Relaxed structures: Im-3m Nb(110) on I41/amd YSi2(103)

14 cells of Nb(110) on 3 of YSi2(103), with [1-1-3] along [3-3-1]; the film is strained by +3.1% and +0.6% in the plane and −2.8% along its normal. The learned potential PET-MAD placed the film on the substrate, for up to three pairs of terminations. DFT then relaxed up to 6 Å on each side of the interface, with the rest of the substrate held and the rest of the film rigid, and the same atoms of each slab alone.

The interface (Nb70Si48Y24), relaxed in r2SCAN+rVV10:
142
Lattice="-5.9291 -9.4018 0 5.9291 -9.4018 0 0 0 35.84" pbc="T T F"
Si -0.007 -14.223 6.899
Si -1.983 -4.821 6.899
Si 1.97 -4.821 6.899
Si -3.953 -10.127 7.461
Si 0 -10.127 7.461
Si 3.953 -10.127 7.461
Y -3.957 -6.888 7.744
Y -0.004 -6.888 7.744
Y 3.949 -6.888 7.744
Si 0.002 -18.559 8.294
Si -1.975 -9.158 8.294
Si 1.978 -9.158 8.294
Y -1.982 -12.366 8.357
Y 1.97 -12.366 8.357
Y -0.006 -2.964 8.357
Si -0.003 -14.573 9.158
Si -1.979 -5.171 9.158
Si 1.974 -5.171 9.158
Si -0.005 -16.84 9.922
Si -1.982 -7.438 9.922
Si 1.971 -7.438 9.922
Si -0.003 -12.816 10.691
Y -3.955 -9.673 10.671
Y -0.003 -9.673 10.671
Y 3.95 -9.673 10.671
Si -1.979 -3.415 10.691
Si 1.974 -3.415 10.691
Si -1.979 -11.855 11.434
Si 1.974 -11.855 11.434
Si -0.002 -2.453 11.434
Y -1.978 -15.012 11.47
Y 1.974 -15.012 11.47
Y -0.002 -5.61 11.47
Si 0 -17.241 12.19
Si -1.976 -7.839 12.19
Si 1.976 -7.839 12.19
Si -1.976 -10.057 12.935
Si 1.976 -10.057 12.935
Si 0 -0.655 12.935
Y -3.968 -12.249 13.631
Si 0.002 -15.415 13.749
Y 3.961 -12.258 13.67
Y 0.006 -12.228 13.65
Si 2 -6.046 13.742
Si -1.993 -6.05 13.775
Y -3.987 -8.17 14.431
Y 0.003 -8.2 14.436
Y 3.968 -8.212 14.436
Si -1.971 -14.408 14.471
Si 1.977 -14.406 14.503
Si 0.007 -5.075 14.465
Si -2.035 -10.168 15.241
Si 0.018 -0.9 15.214
Si 1.995 -10.218 15.268
Si -2.005 -12.479 15.796
Si 1.963 -12.543 15.892
Si 0.06 -3.249 15.877
Y -0.036 -14.682 16.747
Y 2.042 -5.455 16.724
Y -1.955 -5.399 16.84
Y 4.062 -11.008 17.239
Y -0.043 -10.788 17.226
Y -4.032 -10.828 17.262
Si 3.815 -7.639 17.651
Si 0.004 -17.964 17.904
Si 0.093 -7.552 17.893
Si -4.013 -7.146 17.951
Si -1.962 -12.747 18.066
Si -2.099 -8.809 18.116
Si 1.942 -12.835 18.217
Si 0.157 -3.707 18.18
Si 2.092 -9.236 18.251
Nb -0.827 -15.883 19.817
Nb 1.69 -14.687 19.909
Nb 0.274 -5.695 19.871
Nb 2.678 -4.351 19.94
Nb -1.836 -3.701 19.917
Nb -0.284 -12.657 19.955
Nb -2.406 -10.638 19.968
Nb 4.58 -9.585 19.98
Nb -0.015 -9.111 20.014
Nb 2.456 -7.513 20.023
Nb -2.076 -7.089 19.977
Nb 2.105 -11.042 20.071
Nb -4.493 -8.616 20.082
Nb 0.707 -2.263 20.207
Nb -0.658 -14.189 22.219
Nb -2.768 -12.184 22.249
Nb 4.842 -8.071 22.198
Nb 2.697 -6.051 22.248
Nb 1.458 -16.182 22.259
Nb 1.86 -12.829 22.283
Nb 4.377 -11.433 22.28
Nb -0.215 -10.821 22.281
Nb -4.886 -10.111 22.336
Nb 2.293 -9.391 22.316
Nb -2.319 -8.8 22.307
Nb 0.169 -7.419 22.279
Nb -1.969 -5.415 22.258
Nb 0.548 -4.08 22.28
Nb -0.884 -15.828 24.52
Nb 1.657 -14.485 24.52
Nb -3.001 -13.814 24.52
Nb -0.46 -12.471 24.52
Nb 2.081 -11.128 24.52
Nb -2.578 -10.456 24.52
Nb 4.622 -9.784 24.52
Nb -0.037 -9.113 24.52
Nb -4.695 -8.441 24.52
Nb 2.504 -7.77 24.52
Nb -2.154 -7.098 24.52
Nb 0.387 -5.755 24.52
Nb -1.731 -3.74 24.52
Nb 0.81 -2.397 24.52
Nb 1.445 -16.167 26.815
Nb -0.673 -14.152 26.815
Nb 1.868 -12.809 26.815
Nb -2.79 -12.138 26.815
Nb 4.409 -11.466 26.815
Nb -0.249 -10.795 26.815
Nb -4.908 -10.123 26.815
Nb 2.292 -9.451 26.815
Nb -2.367 -8.78 26.815
Nb 4.833 -8.108 26.815
Nb 0.174 -7.437 26.815
Nb 2.715 -6.094 26.815
Nb -1.943 -5.422 26.815
Nb 0.598 -4.079 26.815
Nb -0.885 -15.836 28.986
Nb 1.656 -14.492 28.986
Nb -3.002 -13.821 28.986
Nb -0.461 -12.478 28.986
Nb 2.08 -11.135 28.986
Nb -2.579 -10.463 28.986
Nb 4.621 -9.792 28.986
Nb -0.038 -9.12 28.986
Nb -4.696 -8.448 28.986
Nb 2.503 -7.777 28.986
Nb -2.155 -7.105 28.986
Nb 0.386 -5.762 28.986
Nb -1.732 -3.747 28.986
Nb 0.809 -2.404 28.986

The strained slab of Im-3m Nb(110) alone (Nb70), relaxed in r2SCAN+rVV10:
70
Lattice="-5.9291 -9.4018 0 5.9291 -9.4018 0 0 0 22.4" pbc="T T F"
Nb -0.874 -15.849 6.733
Nb 1.661 -14.506 6.735
Nb -2.994 -13.829 6.737
Nb -0.452 -12.49 6.738
Nb 2.084 -11.145 6.737
Nb -2.575 -10.472 6.735
Nb 4.627 -9.804 6.734
Nb -0.033 -9.128 6.736
Nb -4.693 -8.455 6.733
Nb 2.51 -7.787 6.737
Nb -2.148 -7.113 6.734
Nb 0.394 -5.771 6.733
Nb -1.722 -3.757 6.736
Nb 0.814 -2.413 6.734
Nb 1.452 -16.172 8.907
Nb -0.665 -14.159 8.908
Nb 1.875 -12.814 8.908
Nb -2.784 -12.139 8.907
Nb 4.417 -11.469 8.908
Nb -0.245 -10.797 8.908
Nb -4.902 -10.126 8.907
Nb 2.297 -9.456 8.907
Nb -2.361 -8.783 8.907
Nb 4.839 -8.114 8.907
Nb 0.182 -7.438 8.906
Nb 2.723 -6.097 8.906
Nb -1.935 -5.426 8.907
Nb 0.606 -4.081 8.908
Nb -0.877 -15.827 11.201
Nb 1.664 -14.483 11.201
Nb -2.994 -13.812 11.201
Nb -0.453 -12.469 11.201
Nb 2.088 -11.126 11.201
Nb -2.571 -10.454 11.201
Nb 4.629 -9.782 11.201
Nb -0.03 -9.111 11.201
Nb -4.688 -8.439 11.201
Nb 2.511 -7.768 11.201
Nb -2.147 -7.096 11.201
Nb 0.394 -5.753 11.201
Nb -1.724 -3.738 11.201
Nb 0.817 -2.395 11.201
Nb 1.452 -16.165 13.496
Nb -0.666 -14.15 13.496
Nb 1.875 -12.807 13.496
Nb -2.784 -12.136 13.496
Nb 4.416 -11.464 13.496
Nb -0.242 -10.793 13.496
Nb -4.901 -10.121 13.496
Nb 2.299 -9.45 13.496
Nb -2.36 -8.778 13.496
Nb 4.84 -8.106 13.496
Nb 0.181 -7.435 13.496
Nb 2.722 -6.092 13.496
Nb -1.937 -5.42 13.496
Nb 0.605 -4.077 13.496
Nb -0.878 -15.834 15.667
Nb 1.663 -14.491 15.667
Nb -2.995 -13.819 15.667
Nb -0.454 -12.476 15.667
Nb 2.087 -11.133 15.667
Nb -2.572 -10.461 15.667
Nb 4.628 -9.79 15.667
Nb -0.031 -9.118 15.667
Nb -4.689 -8.447 15.667
Nb 2.51 -7.775 15.667
Nb -2.148 -7.103 15.667
Nb 0.393 -5.76 15.667
Nb -1.725 -3.745 15.667
Nb 0.816 -2.402 15.667
